Relaxed point defects in Ca3Si2O7 (Ima2)

Each is one defect in a periodic cell, named by the atoms that it adds and removes. Nearby atoms may have rearranged, and its site needn't be the most stable one. Unless it was free, the lattice is the bulk crystal's, which may come from another functional.

O in place of one Ca atom (Ca23O57Si16, charge -1, atomic moments summing to 0.9 μB), loosely relaxed in r2SCAN:
96
Lattice="0 -10.1686 0 0 0 -11.4356 10.985 -2.5421 -5.7178" pbc="T T T"
O 9.713 -12.342 -15.559
O 10.587 -11.262 -15.238
O 10.067 -6.748 -15.212
Ca 8.591 -10.112 -14.549
Ca 8.668 -5.146 -14.519
Ca 5.453 -7.651 -13.734
Ca 5.454 -2.559 -13.735
O 10.123 -3.444 -13.413
O 10.087 -8.596 -13.26
O 7.496 -8.626 -13.083
O 3.549 -3.715 -13.063
O 7.525 -3.547 -13.098
O 3.478 -8.612 -13.044
O 8.9 -11.388 -12.526
O 2.395 -1.329 -12.529
Si 8.79 -7.936 -12.36
O 2.074 -6.277 -12.445
O 8.889 -6.33 -12.407
Si 2.299 -2.904 -12.38
Si 8.837 -2.831 -12.448
Si 2.186 -7.89 -12.348
O 5.509 -6.593 -11.682
O 5.468 -1.498 -11.686
Ca 7.264 -10.21 -11.201
Ca 3.687 -5.169 -11.162
Ca 7.31 -5.08 -11.187
Ca 3.517 -10.238 -11.047
O 9.076 -3.512 -10.999
O 8.965 -8.643 -10.92
O 2.066 -3.537 -10.903
O 2.153 -8.426 -10.83
O 5.519 -8.907 -10.169
Si 5.532 -7.28 -10.18
O 5.511 -3.828 -10.206
Si 5.514 -2.198 -10.198
O 6.834 -11.719 -9.471
O 10.087 -11.1 -9.495
O 6.834 -6.591 -9.457
O 0.968 -5.989 -9.477
O 10.133 -6.033 -9.497
O 1.215 -0.781 -9.512
O 4.262 -6.608 -9.381
O 4.25 -1.565 -9.367
Ca 2.351 -7.6 -8.754
Ca 8.729 -7.619 -8.833
Ca 2.318 -2.564 -8.818
Ca 8.764 -2.557 -8.786
Si 0.16 -10.165 -8.674
Si 0.017 -5.1 -8.566
Si 10.97 -10.173 -8.541
Ca 5.538 -10.191 -8.034
Ca 5.522 -5.084 -8.039
O 0.913 -9.229 -7.484
O 10.024 -9.242 -7.524
O 10.071 -4.194 -7.531
O 0.903 -4.144 -7.521
O 7.436 -9.027 -7.356
O 7.511 -4.123 -7.397
O 3.508 -9.201 -7.328
O 3.498 -4.1 -7.344
O 8.575 -11.428 -6.828
Si 8.677 -9.849 -6.676
O 2.118 -6.405 -6.665
O 8.911 -6.445 -6.726
Si 8.793 -4.829 -6.654
O 2.096 -1.334 -6.665
Si 2.214 -9.894 -6.607
Si 2.211 -4.796 -6.628
O 5.479 -11.236 -5.975
O 5.499 -6.132 -5.968
Ca 0.011 -7.638 -5.721
Ca 0.037 -2.532 -5.712
Ca 3.731 -7.649 -5.461
Ca 7.304 -7.565 -5.467
Ca 7.29 -2.565 -5.493
Ca 3.693 -2.528 -5.442
O 2.039 -9.197 -5.156
O 8.901 -9.23 -5.191
O 2.015 -4.099 -5.185
O 8.783 -4.267 -5.144
Si 5.488 -10.555 -4.476
O 5.526 -8.926 -4.459
Si 5.47 -5.464 -4.457
O 5.456 -3.839 -4.452
O 0.838 -6.667 -3.771
O 0.924 -1.628 -3.756
O 6.772 -11.233 -3.704
O 4.172 -6.155 -3.731
O 6.742 -6.14 -3.669
O 4.191 -1.031 -3.714
Ca 2.276 -5.118 -3.106
Ca 2.266 -10.186 -3.008
Si 0.025 -2.555 -2.821
O 0.922 -8.529 -1.809
O 0.954 -3.507 -1.808
Ca 0.024 -5.097 -0.05

O in place of one Ca atom (Ca23O57Si16, charge -3, atomic moments summing to 0.9 μB), loosely relaxed in r2SCAN:
96
Lattice="0 -10.1686 0 0 0 -11.4356 10.985 -2.5421 -5.7178" pbc="T T T"
O 10.073 -6.709 -15.24
O 9.413 -2.325 -15.219
O 10.862 -10.948 -14.952
Ca 8.747 -10.267 -14.561
Ca 8.731 -5.033 -14.535
Si 10.927 -12.54 -14.411
Ca 5.493 -7.653 -13.764
Ca 5.464 -2.549 -13.735
O 10.113 -8.558 -13.308
O 3.51 -8.589 -13.195
O 10.146 -3.494 -13.22
O 7.509 -8.669 -13.129
O 3.558 -3.725 -13.052
O 7.498 -3.552 -13.044
O 2.424 -1.314 -12.559
O 2.08 -6.254 -12.506
O 8.878 -11.426 -12.388
Si 2.262 -7.868 -12.423
Si 8.789 -7.949 -12.419
O 8.833 -6.341 -12.435
Si 2.316 -2.888 -12.397
Si 8.831 -2.875 -12.364
O 5.408 -6.617 -11.673
O 5.44 -1.504 -11.683
Ca 10.973 -10.215 -11.473
Ca 7.245 -10.217 -11.239
Ca 7.243 -5.106 -11.211
Ca 3.524 -10.229 -11.055
Ca 3.571 -5.202 -11.051
O 8.973 -8.662 -10.977
O 2.347 -8.352 -10.908
O 8.98 -3.573 -10.9
O 2.058 -3.47 -10.909
O 5.506 -8.934 -10.176
Si 5.467 -7.307 -10.171
O 5.457 -3.832 -10.203
Si 5.482 -2.202 -10.193
O 6.803 -11.716 -9.476
O 10.115 -11.129 -9.495
O 6.798 -6.627 -9.486
O 10.179 -6.084 -9.529
O 1.088 -5.812 -9.514
O 4.219 -1.557 -9.368
O 1.099 -0.684 -9.404
O 4.22 -6.667 -9.318
Ca 8.719 -7.654 -8.901
Ca 2.141 -7.694 -8.798
Ca 8.735 -2.56 -8.776
Ca 2.22 -2.449 -8.805
Si 0.043 -5.04 -8.592
Ca 5.49 -5.11 -8.056
Ca 5.525 -10.199 -8.021
O 10.034 -9.249 -7.558
O 7.491 -4.186 -7.553
O 10.032 -4.246 -7.548
O 0.887 -4.089 -7.501
O 3.477 -9.219 -7.36
O 7.441 -9.038 -7.372
O 3.494 -4.088 -7.387
O 0.844 -9.292 -7.288
O 8.905 -6.53 -6.855
O 8.601 -11.426 -6.839
Si 8.712 -4.92 -6.759
Si 8.691 -9.848 -6.693
O 2.101 -6.378 -6.69
Si 2.204 -9.909 -6.577
Si 2.211 -4.771 -6.649
O 2.171 -1.358 -6.605
O 5.565 -11.244 -5.969
O 5.57 -6.114 -5.961
Ca 0.044 -2.461 -5.74
Ca 3.747 -7.628 -5.525
Ca 3.799 -2.555 -5.497
Ca 7.367 -7.552 -5.416
Ca 7.532 -2.519 -5.303
O 8.932 -9.218 -5.216
O 8.598 -4.494 -5.232
O 2.072 -4.085 -5.193
O 2.152 -9.204 -5.111
Si 5.508 -10.546 -4.479
O 5.52 -8.914 -4.505
Si 5.525 -5.455 -4.445
O 5.519 -3.831 -4.415
O 0.841 -6.665 -3.799
O 4.197 -6.139 -3.763
O 0.883 -1.601 -3.754
O 4.203 -1.05 -3.748
O 6.761 -11.178 -3.643
O 6.766 -6.133 -3.613
Ca 2.297 -5.114 -3.136
Ca 2.29 -10.191 -3.04
Si 0.011 -7.64 -2.844
Si 0.013 -2.571 -2.839
O 0.961 -8.517 -1.829
O 0.973 -3.496 -1.827
Ca 0.007 -5.093 -0.082

O in place of one Si atom (Ca24O57Si15, charge +2, atomic moments summing to 1.7 μB), loosely relaxed in r2SCAN:
96
Lattice="0 -10.1686 0 0 0 -11.4356 10.985 -2.5421 -5.7178" pbc="T T T"
Ca 10.937 -7.69 -17.104
O 10.048 -6.706 -15.159
O 10.354 -11.572 -14.962
Ca 8.51 -10.031 -14.439
Ca 8.699 -5.088 -14.439
Si 10.939 -7.654 -14.241
O 10.964 -11.666 -13.817
Ca 5.451 -7.65 -13.745
Ca 5.431 -2.494 -13.722
O 10.029 -8.563 -13.178
O 3.448 -8.699 -13.098
O 7.447 -3.494 -13.098
O 7.452 -8.593 -12.981
O 3.446 -3.536 -13.033
O 10.05 -3.6 -12.832
O 8.78 -11.333 -12.466
O 2.138 -6.323 -12.469
Si 2.204 -7.928 -12.381
Si 8.698 -2.764 -12.369
Si 8.749 -7.892 -12.275
O 8.87 -6.294 -12.345
Si 2.135 -3.05 -12.248
O 2.023 -1.371 -12.077
O 5.52 -6.634 -11.667
O 5.463 -1.458 -11.649
Ca 10.895 -10.082 -11.394
Ca 3.772 -5.182 -11.2
Ca 7.267 -5.116 -11.177
Ca 7.275 -10.162 -11.097
Ca 3.707 -10.14 -11.062
O 2.004 -8.532 -10.901
O 8.971 -8.581 -10.827
O 1.975 -3.765 -10.831
O 8.801 -3.372 -10.845
O 1.618 -1.094 -10.652
O 5.491 -3.824 -10.213
Si 5.492 -2.196 -10.172
O 5.506 -8.894 -10.095
Si 5.536 -7.27 -10.142
O 6.803 -11.721 -9.417
O 9.996 -11.05 -9.434
O 4.253 -6.57 -9.394
O 6.82 -6.58 -9.396
O 0.791 -6.113 -9.432
O 10.022 -5.879 -9.439
O 4.232 -1.551 -9.347
Ca 2.363 -7.542 -8.844
Ca 2.305 -2.578 -8.849
Ca 8.719 -7.562 -8.747
Ca 8.679 -2.51 -8.684
Si 10.949 -10.165 -8.516
Si 10.979 -5.041 -8.485
O 1.311 -9.659 -8.275
Ca 5.548 -10.199 -8.004
Ca 5.529 -5.058 -8.012
O 10.084 -9.213 -7.456
O 0.906 -4.155 -7.542
O 3.552 -9.216 -7.353
O 3.49 -4.113 -7.361
O 10.128 -4.075 -7.424
O 7.504 -9.144 -7.305
O 7.528 -4.06 -7.22
Si 2.251 -9.992 -6.783
O 2.083 -6.424 -6.712
Si 2.2 -4.815 -6.659
O 2.177 -1.418 -6.734
O 8.875 -11.467 -6.574
Si 8.767 -9.853 -6.574
O 8.922 -6.344 -6.58
Si 8.836 -4.737 -6.51
O 5.487 -11.246 -5.962
O 5.477 -6.13 -5.96
Ca 10.899 -12.551 -5.728
Ca 0.104 -2.631 -5.698
O 1.725 -9.187 -5.495
Ca 3.685 -7.602 -5.526
Ca 3.721 -2.588 -5.454
Ca 7.274 -7.57 -5.447
Ca 7.21 -2.558 -5.405
O 1.991 -4.136 -5.198
O 8.947 -9.192 -5.109
O 9.047 -3.992 -5.072
Si 5.446 -10.525 -4.479
O 5.456 -8.899 -4.489
Si 5.472 -5.463 -4.446
O 5.451 -3.834 -4.423
O 6.726 -11.184 -3.679
O 0.919 -6.763 -3.742
O 4.175 -6.153 -3.713
O 6.777 -6.106 -3.684
O 4.117 -0.986 -3.75
O 0.992 -1.627 -3.649
Ca 2.226 -10.013 -3.31
Ca 2.28 -5.119 -3.112
O 0.868 -8.607 -1.794
O 0.844 -3.531 -1.753

O in place of one Si atom (Ca24O57Si15, charge -2), loosely relaxed in r2SCAN:
96
Lattice="0 -10.1686 0 0 0 -11.4356 10.985 -2.5421 -5.7178" pbc="T T T"
O 10.668 -11.331 -15.503
O 10.071 -6.703 -15.196
O 10.814 -2.555 -15.049
Ca 8.856 -10.351 -14.482
Ca 8.757 -5.029 -14.459
Ca 5.544 -7.618 -13.737
Ca 5.51 -2.59 -13.708
O 10.081 -8.577 -13.254
O 3.538 -8.594 -13.195
O 7.492 -8.771 -13.085
O 10.012 -3.812 -13.011
O 3.488 -3.569 -12.992
O 7.438 -3.581 -13.022
O 2.127 -6.257 -12.492
O 8.859 -11.502 -12.42
Si 8.735 -7.998 -12.363
Si 2.292 -7.861 -12.443
O 8.718 -6.401 -12.399
O 2.128 -1.232 -12.402
Si 8.823 -2.965 -12.32
Si 2.202 -2.841 -12.313
O 5.38 -6.6 -11.642
O 5.449 -1.524 -11.647
Ca 10.969 -10.183 -11.445
Ca 7.299 -10.302 -11.182
Ca 3.694 -10.161 -11.153
Ca 7.203 -5.106 -11.185
O 2.244 -8.467 -10.974
Ca 3.547 -5.156 -10.989
O 8.938 -8.678 -10.904
O 1.95 -3.464 -10.84
O 8.785 -3.5 -10.767
O 5.51 -8.923 -10.172
Si 5.434 -7.294 -10.141
O 5.393 -3.824 -10.125
Si 5.415 -2.197 -10.138
O 1.194 -0.465 -9.622
O 10.077 -6.036 -9.456
O 0.968 -5.936 -9.487
O 6.702 -11.706 -9.357
O 10.059 -11.096 -9.433
O 6.748 -6.617 -9.414
O 4.118 -1.507 -9.405
O 4.158 -6.679 -9.319
Ca 2.024 -7.836 -8.802
Ca 8.667 -7.641 -8.825
Ca 8.645 -2.527 -8.772
Ca 2.116 -2.329 -8.729
Si 0.014 -5.068 -8.55
Si 10.982 -5.102 -8.543
Ca 5.446 -10.139 -8.006
Ca 5.436 -5.113 -8.014
O 10.072 -9.23 -7.496
O 0.894 -4.11 -7.505
O 10.064 -4.149 -7.52
O 7.472 -4.123 -7.358
O 3.488 -9.201 -7.321
O 7.488 -9.154 -7.291
O 3.485 -3.99 -7.345
O 0.899 -8.999 -7.195
O 8.837 -11.486 -6.665
O 8.888 -6.416 -6.684
O 2.164 -6.338 -6.656
Si 8.775 -9.878 -6.595
Si 2.134 -9.808 -6.564
Si 8.764 -4.809 -6.635
Si 2.225 -4.74 -6.625
O 2.075 -1.276 -6.625
O 5.553 -6.145 -5.957
O 5.509 -11.216 -5.947
Ca 10.968 -7.631 -5.73
Ca 0.02 -2.49 -5.724
Ca 3.735 -7.634 -5.512
Ca 7.227 -2.579 -5.511
Ca 7.347 -7.608 -5.37
Ca 3.67 -2.446 -5.447
O 2.035 -4.051 -5.168
O 8.932 -4.112 -5.189
O 9.004 -9.205 -5.138
O 2.239 -9.254 -5.02
Si 5.507 -5.454 -4.459
O 5.471 -3.827 -4.47
Si 5.571 -10.551 -4.434
O 5.589 -8.925 -4.426
O 6.885 -11.253 -3.733
O 0.882 -6.67 -3.746
O 4.211 -6.126 -3.719
O 6.798 -6.087 -3.671
O 0.925 -1.628 -3.714
O 4.303 -1.051 -3.632
Ca 2.312 -5.075 -3.11
Ca 2.364 -10.211 -3.049
Si 0.002 -7.618 -2.825
O 0.943 -8.551 -1.808
O 0.903 -3.494 -1.777
Ca 0.051 -10.168 -0.13

O in place of one Si atom (Ca24O57Si15, charge -4), loosely relaxed in r2SCAN:
96
Lattice="0 -10.1686 0 0 0 -11.4356 10.985 -2.5421 -5.7178" pbc="T T T"
O 9.786 -12.006 -15.279
O 10.154 -6.714 -15.218
Ca 8.724 -10.206 -14.503
Ca 8.722 -5.132 -14.532
Si 10.919 -12.573 -14.245
Ca 5.496 -7.635 -13.744
Ca 5.477 -2.602 -13.731
O 10.062 -8.562 -13.295
O 10.054 -3.458 -13.221
O 7.483 -8.627 -13.123
O 3.452 -3.54 -13.056
O 3.53 -8.659 -12.979
O 7.47 -3.623 -13.029
O 8.743 -11.415 -12.405
Si 8.761 -7.914 -12.421
O 2.175 -6.331 -12.416
O 8.874 -6.307 -12.444
O 2.081 -1.235 -12.383
Si 2.215 -7.943 -12.305
Si 8.74 -2.852 -12.348
Si 2.164 -2.845 -12.337
O 5.593 -6.552 -11.71
O 5.509 -1.506 -11.726
Ca 10.979 -10.131 -11.538
Ca 10.967 -5.02 -11.455
Ca 3.709 -5.09 -11.177
Ca 3.689 -10.194 -11.147
Ca 7.278 -10.173 -11.142
Ca 7.375 -5.157 -11.055
O 8.93 -8.6 -10.981
O 1.987 -3.521 -10.883
O 8.96 -3.498 -10.876
O 2.033 -8.6 -10.841
O 5.472 -8.903 -10.304
Si 5.524 -7.28 -10.214
O 5.53 -3.83 -10.221
Si 5.516 -2.201 -10.226
O 4.215 -6.553 -9.553
O 6.796 -11.713 -9.459
O 9.991 -10.965 -9.468
O 0.98 -6.047 -9.471
O 9.979 -5.899 -9.497
O 4.21 -1.554 -9.508
O 6.836 -6.714 -9.405
O 0.901 -0.769 -9.444
Ca 9.031 -7.842 -8.843
Ca 8.715 -2.464 -8.773
Ca 2.277 -2.38 -8.701
Ca 2.435 -7.741 -8.602
Si 0.066 -5.109 -8.572
Si 10.941 -5.056 -8.55
Ca 5.453 -5.223 -8.016
Ca 5.364 -10.152 -7.929
O 0.584 -8.853 -7.657
O 0.905 -4.166 -7.494
O 10.046 -4.14 -7.488
O 7.578 -9.284 -7.444
O 4.202 -8.439 -7.375
O 3.502 -4.118 -7.366
O 7.458 -4.125 -7.361
O 10.196 -9.34 -7.329
O 2.993 -0.883 -7.025
O 8.85 -6.459 -6.731
Si 8.729 -4.853 -6.655
O 8.888 -11.571 -6.64
Si 8.84 -9.946 -6.634
O 2.065 -6.374 -6.609
Si 2.22 -4.775 -6.599
O 1.815 -1.661 -6.595
O 5.674 -11.232 -5.873
O 5.458 -6.084 -5.924
Ca 10.963 -12.698 -5.719
Ca 7.106 -7.724 -5.681
Ca 10.982 -7.738 -5.747
Ca 3.704 -2.432 -5.565
Ca 3.599 -7.721 -5.443
Ca 7.408 -2.517 -5.282
O 8.932 -4.224 -5.184
O 8.815 -9.254 -5.146
O 2.098 -4.101 -5.137
Si 5.519 -10.556 -4.39
O 5.479 -8.934 -4.362
Si 5.518 -5.459 -4.421
O 5.564 -3.829 -4.38
O 1.576 -8.269 -4.137
O 6.824 -6.179 -3.729
O 0.868 -1.561 -3.717
O 4.172 -1.038 -3.712
O 0.372 -6.138 -3.637
O 4.235 -6.099 -3.626
O 6.753 -11.212 -3.532
Si 0.282 -7.673 -3.077
Ca 2.268 -5.126 -3.112
Ca 2.289 -10.138 -3.044
O 0.87 -3.482 -1.819
O 0.926 -8.583 -1.741

O in place of one Si atom (Ca24O57Si15, charge -6), loosely relaxed in r2SCAN:
96
Lattice="0 -10.1686 0 0 0 -11.4356 10.985 -2.5421 -5.7178" pbc="T T T"
O 9.922 -11.879 -15.232
O 10.153 -6.701 -15.233
Ca 8.507 -10.261 -14.591
Ca 8.708 -5.094 -14.584
Ca 5.497 -7.717 -13.79
Ca 5.542 -2.639 -13.754
O 9.998 -8.623 -13.354
O 10.046 -3.434 -13.258
O 7.443 -8.686 -13.094
O 3.455 -3.616 -13.101
O 3.512 -8.641 -12.974
O 7.501 -3.684 -13.013
O 8.688 -11.417 -12.46
O 8.85 -6.345 -12.502
Si 8.732 -7.952 -12.45
O 2.129 -6.348 -12.428
Si 2.164 -2.883 -12.431
Si 8.743 -2.848 -12.372
O 2.076 -1.279 -12.401
Si 2.18 -7.964 -12.312
O 5.639 -6.536 -11.765
O 5.506 -1.554 -11.656
Ca 3.74 -5.095 -11.265
Ca 3.683 -10.24 -11.208
Ca 7.276 -10.201 -11.139
O 8.916 -8.599 -10.993
Ca 7.432 -5.164 -11.043
O 1.94 -3.594 -10.989
O 8.964 -3.441 -10.881
O 2.035 -8.622 -10.844
O 5.482 -8.911 -10.401
Si 5.526 -7.292 -10.286
O 5.527 -3.84 -10.163
Si 5.493 -2.211 -10.149
O 4.208 -6.562 -9.655
O 9.931 -5.827 -9.566
O 9.99 -10.935 -9.481
O 0.943 -6.068 -9.506
O 0.911 -0.776 -9.486
O 6.776 -11.703 -9.39
O 6.826 -6.744 -9.441
O 4.178 -1.557 -9.426
Ca 9.016 -7.785 -8.857
Ca 2.182 -2.515 -8.796
Ca 8.734 -2.443 -8.786
Ca 2.428 -7.71 -8.65
Si 10.969 -5.033 -8.655
Si 0.016 -5.156 -8.596
Si 0.02 -10.018 -8.502
Ca 5.431 -5.289 -8.038
Ca 5.416 -10.13 -7.905
O 0.71 -8.911 -7.568
O 4.225 -8.408 -7.558
O 10.094 -4.112 -7.56
O 0.856 -4.263 -7.491
O 3.465 -4.232 -7.514
O 7.492 -4.159 -7.464
O 7.584 -9.263 -7.412
O 10.19 -9.36 -7.349
O 1.755 -1.722 -6.864
O 8.92 -6.432 -6.753
Si 8.772 -4.825 -6.715
O 8.841 -11.567 -6.633
Si 8.843 -9.947 -6.618
O 2.062 -6.413 -6.606
Si 2.232 -4.808 -6.642
O 5.419 -11.352 -5.935
O 5.537 -6.111 -5.942
Ca 0.015 -2.483 -5.898
Ca 0.05 -7.557 -5.811
Ca 10.928 -12.678 -5.702
Ca 7.192 -7.72 -5.601
Ca 3.658 -7.85 -5.501
Ca 7.15 -2.543 -5.443
Ca 3.259 -2.064 -5.426
O 8.928 -4.16 -5.252
O 8.918 -9.218 -5.16
O 2.133 -4.124 -5.183
O 3.576 -9.968 -5.02
Si 5.174 -10.513 -4.446
Si 5.559 -5.524 -4.42
O 5.747 -8.94 -4.327
O 5.648 -3.92 -4.321
O 1.563 -8.005 -4.017
O 6.67 -11.286 -3.766
O 0.947 -1.587 -3.829
O 4.271 -6.174 -3.652
O 6.87 -6.246 -3.723
O 0.223 -6.008 -3.606
O 4.272 -1.159 -3.254
Ca 2.356 -10.046 -3.153
Ca 2.272 -5.244 -3.207
Si 0.219 -7.57 -3.029
O 0.879 -3.489 -1.939
O 0.875 -8.595 -1.721
Ca 0.027 -5.188 -0.062

O in place of one Si atom (Ca24O57Si15, charge +3, atomic moments summing to 0.9 μB), loosely relaxed in r2SCAN:
96
Lattice="0 -10.1686 0 0 0 -11.4356 10.985 -2.5421 -5.7178" pbc="T T T"
O 10.052 -6.685 -15.176
O 10.317 -11.729 -14.988
Ca 8.667 -5.075 -14.493
Ca 8.531 -10.079 -14.426
Si 10.938 -7.633 -14.252
O 10.834 -11.989 -13.842
Ca 5.474 -7.636 -13.737
Ca 5.486 -2.529 -13.73
O 10.034 -8.561 -13.201
O 3.441 -8.713 -13.077
O 10.116 -3.467 -13.127
O 7.464 -8.594 -12.972
O 3.478 -3.543 -13.028
O 7.512 -3.507 -13.04
O 8.86 -11.356 -12.39
Si 2.183 -7.954 -12.386
O 2.135 -6.351 -12.414
O 8.894 -6.27 -12.376
Si 8.765 -7.873 -12.294
Si 8.772 -2.794 -12.298
Si 2.18 -3.037 -12.249
O 2.063 -1.331 -12.121
O 5.537 -6.616 -11.663
O 5.505 -1.469 -11.655
Ca 10.913 -10.037 -11.383
Ca 3.791 -5.164 -11.179
Ca 7.341 -10.158 -11.057
Ca 3.84 -10.087 -11.122
Ca 7.31 -5.089 -11.147
O 1.997 -8.567 -10.887
O 8.97 -3.486 -10.851
O 8.99 -8.545 -10.835
O 2.012 -3.693 -10.807
O 1.636 -1.037 -10.761
O 5.496 -3.809 -10.185
Si 5.497 -2.188 -10.164
O 5.55 -8.882 -10.104
Si 5.558 -7.255 -10.142
O 0.803 -6.084 -9.453
O 6.778 -11.703 -9.378
O 9.972 -11.034 -9.435
O 4.255 -6.584 -9.403
O 6.827 -6.56 -9.384
O 10.076 -5.949 -9.42
O 4.204 -1.517 -9.403
Ca 2.359 -7.512 -8.809
Ca 8.673 -2.551 -8.757
Ca 2.305 -2.549 -8.805
Ca 8.707 -7.571 -8.731
Si 10.93 -10.17 -8.506
O 1.294 -9.629 -8.246
Ca 5.534 -10.174 -7.992
Ca 5.508 -5.059 -8
O 0.894 -4.135 -7.545
O 3.502 -9.208 -7.378
O 10.076 -9.22 -7.441
O 10.117 -4.091 -7.446
O 7.488 -9.136 -7.29
O 3.474 -4.088 -7.348
O 7.514 -4.077 -7.264
Si 2.224 -9.985 -6.766
O 2.07 -6.406 -6.705
Si 2.182 -4.794 -6.651
O 2.135 -1.408 -6.705
O 8.841 -11.469 -6.595
Si 8.747 -9.855 -6.567
O 8.91 -6.352 -6.578
Si 8.813 -4.747 -6.542
O 5.431 -11.228 -5.952
O 5.446 -6.132 -5.948
Ca 10.781 -12.556 -5.786
Ca 10.907 -7.664 -5.677
Ca 0.034 -2.577 -5.675
O 1.714 -9.178 -5.476
Ca 3.655 -7.596 -5.496
Ca 7.162 -2.554 -5.472
Ca 7.256 -7.584 -5.437
Ca 3.681 -2.577 -5.409
O 1.968 -4.131 -5.187
O 8.945 -9.214 -5.093
O 9.021 -3.982 -5.111
Si 5.432 -10.525 -4.46
O 5.425 -8.897 -4.468
Si 5.448 -5.461 -4.439
O 5.44 -3.832 -4.413
O 6.733 -11.191 -3.698
O 0.94 -6.784 -3.704
O 4.156 -6.145 -3.689
O 6.752 -6.107 -3.681
O 4.125 -0.996 -3.695
O 1.012 -1.65 -3.638
Ca 2.224 -10.024 -3.314
Ca 2.26 -5.1 -3.115
Si 0.009 -2.52 -2.761
O 0.853 -8.623 -1.782
O 0.868 -3.513 -1.711

O in place of one Si atom (Ca24O57Si15, charge +1, atomic moments summing to 0.9 μB), loosely relaxed in r2SCAN:
96
Lattice="0 -10.1686 0 0 0 -11.4356 10.985 -2.5421 -5.7178" pbc="T T T"
Ca 10.941 -7.67 -17.106
O 10.023 -6.7 -15.169
O 10.398 -11.584 -15.053
Ca 8.694 -5.047 -14.451
Ca 8.59 -10.14 -14.43
Si 10.921 -7.631 -14.241
O 10.886 -11.864 -13.851
Ca 5.475 -7.642 -13.74
Ca 5.487 -2.522 -13.699
O 10.027 -8.57 -13.191
O 3.463 -8.684 -13.123
O 10.078 -3.619 -13.102
O 7.451 -8.642 -12.999
O 3.466 -3.529 -13.033
O 7.47 -3.522 -13.009
O 2.159 -6.299 -12.491
O 8.863 -11.412 -12.388
Si 2.231 -7.903 -12.39
O 8.838 -6.314 -12.351
Si 8.732 -7.912 -12.292
Si 8.818 -2.872 -12.316
Si 2.166 -3.026 -12.244
O 2.057 -1.347 -12.112
O 5.529 -6.624 -11.662
O 5.449 -1.47 -11.638
Ca 10.877 -10.12 -11.403
Ca 10.974 -5.056 -11.43
Ca 3.774 -5.167 -11.192
Ca 7.291 -10.214 -11.111
Ca 3.717 -10.118 -11.064
Ca 7.286 -5.077 -11.145
O 2.082 -8.482 -10.903
O 8.948 -8.605 -10.842
O 2.005 -3.734 -10.824
O 8.91 -3.488 -10.808
O 1.628 -1.075 -10.692
O 5.472 -3.808 -10.174
O 5.528 -8.887 -10.103
Si 5.548 -7.262 -10.139
Si 5.464 -2.181 -10.146
O 6.764 -11.7 -9.379
O 9.999 -11.06 -9.413
O 4.26 -6.568 -9.394
O 6.825 -6.572 -9.385
O 0.81 -6.054 -9.439
O 10.084 -5.964 -9.431
O 4.191 -1.53 -9.348
Ca 8.708 -7.59 -8.759
Ca 2.351 -7.506 -8.832
Ca 2.229 -2.504 -8.836
Ca 8.656 -2.546 -8.761
Si 10.95 -10.165 -8.505
O 1.362 -9.559 -8.244
Ca 5.538 -10.182 -7.997
Ca 5.495 -5.047 -8.011
O 0.867 -4.127 -7.529
O 10.108 -4.097 -7.457
O 10.081 -9.218 -7.442
O 3.454 -4.078 -7.369
O 3.562 -9.192 -7.319
O 7.498 -9.141 -7.286
O 7.509 -4.078 -7.253
Si 2.238 -9.962 -6.788
O 2.072 -6.391 -6.703
Si 2.17 -4.78 -6.652
O 2.158 -1.387 -6.71
O 8.856 -11.471 -6.578
Si 8.759 -9.859 -6.562
O 8.909 -6.361 -6.592
Si 8.816 -4.753 -6.546
O 5.469 -11.24 -5.952
O 5.462 -6.129 -5.957
Ca 10.858 -12.559 -5.725
O 1.737 -9.175 -5.471
Ca 3.658 -7.595 -5.508
Ca 7.274 -7.578 -5.416
Ca 3.684 -2.565 -5.44
Ca 7.19 -2.559 -5.44
O 1.981 -4.111 -5.189
O 8.947 -9.2 -5.097
O 9.019 -4.003 -5.113
Si 5.451 -10.533 -4.462
O 5.449 -8.905 -4.474
Si 5.456 -5.462 -4.444
O 5.438 -3.832 -4.426
O 6.739 -11.197 -3.681
O 0.906 -6.757 -3.739
O 4.16 -6.144 -3.703
O 6.76 -6.097 -3.68
O 4.13 -0.995 -3.718
O 1.001 -1.638 -3.641
Ca 2.232 -10.02 -3.295
Ca 2.263 -5.096 -3.122
Si 0.006 -2.525 -2.771
O 0.884 -8.591 -1.78
O 0.865 -3.52 -1.724
